Relaxed crystal structures

LiMgCl3 (P-31m), relaxed in r2SCAN+rVV10:
{"group": "P-31m", "cell": {"a": 6.374, "c": 6.331}, "sites": [["Li", "2e", 0, 0, 0.2423], ["Mg", "2c", "1/3", "2/3", 0], ["Cl", "6k", 0.3558, 0, 0.2254]]}

LiMgI3 (R-3), relaxed in r2SCAN+rVV10:
{"group": "R-3", "cell": {"a": 7.303, "c": 20.275}, "sites": [["Li", "6c", 0, 0, 0.3473], ["Mg", "6c", 0, 0, 0.1614], ["I", "18f", 0.3236, 0.0078, 0.249]]}

LiMgCl3 (C2/m), relaxed in r2SCAN+rVV10:
{"group": "C2/m", "cell": {"a": 11.983, "b": 3.613, "c": 10.131, "beta": 113.77}, "sites": [["Mg", "2a", 0, 0, 0], ["Mg", "2c", 0, 0, 0.5], ["Li", "4i", 0.3428, 0, 0.1851], ["Cl", "4i", -0.0087, 0, 0.2394], ["Cl", "4i", 0.3409, 0, 0.9256], ["Cl", "4i", 0.3463, 0, 0.4211]]}

LiMgI3 (C2/m), relaxed in r2SCAN+rVV10:
{"group": "C2/m", "cell": {"a": 14.035, "b": 4.175, "c": 11.917, "beta": 115.06}, "sites": [["Mg", "2a", 0, 0, 0], ["Mg", "2c", 0, 0, 0.5], ["Li", "4i", 0.3596, 0, 0.1866], ["I", "4i", 0.0074, 0, 0.2485], ["I", "4i", 0.3392, 0, 0.9269], ["I", "4i", 0.3425, 0, 0.4146]]}

LiMgI3 (P-31m), relaxed in r2SCAN+rVV10:
{"group": "P-31m", "cell": {"a": 7.404, "c": 7.14}, "sites": [["Li", "2e", 0, 0, 0.2337], ["Mg", "2c", "1/3", "2/3", 0], ["I", "6k", 0.3583, 0, 0.2396]]}

CaMg2Cl6 (P-31m), relaxed in r2SCAN+rVV10:
{"group": "P-31m", "cell": {"a": 6.521, "c": 5.872}, "sites": [["Ca", "1a", 0, 0, 0], ["Mg", "2c", "1/3", "2/3", 0], ["Cl", "6k", 0.3565, 0, 0.2362]]}

LiMgCl3 (P21/m), relaxed in r2SCAN+rVV10:
{"group": "P2_1/m", "cell": {"a": 6.248, "b": 3.636, "c": 10.704, "beta": 124.6}, "sites": [["Mg", "2e", 0.0723, 0.25, 0.1668], ["Li", "2e", 0.2234, 0.75, 0.496], ["Cl", "2e", 0.9366, 0.25, 0.3402], ["Cl", "2e", 0.7709, 0.75, 0.0039], ["Cl", "2e", 0.4002, 0.75, 0.3291]]}

LiMgCl3 (P3m1), relaxed in r2SCAN+rVV10:
{"group": "P3m1", "cell": {"a": 3.745, "c": 8.805}, "sites": [["Mg", "1a", 0, 0, 0], ["Cl", "1b", "1/3", "2/3", 0.8571], ["Cl", "1c", "2/3", "1/3", 0.1564], ["Li", "1c", "2/3", "1/3", 0.4562], ["Cl", "1a", 0, 0, 0.5142]]}

LiMgCl3 (C2/m), relaxed in r2SCAN+rVV10:
{"group": "C2/m", "cell": {"a": 6.41, "b": 11.02, "c": 6.434, "beta": 112.92}, "sites": [["Li", "4i", 0.1456, 0, 0.3468], ["Mg", "4g", 0, 0.3281, 0], ["Cl", "4i", 0.7411, 0, 0.2444], ["Cl", "8j", 0.2717, 0.1757, 0.2345]]}
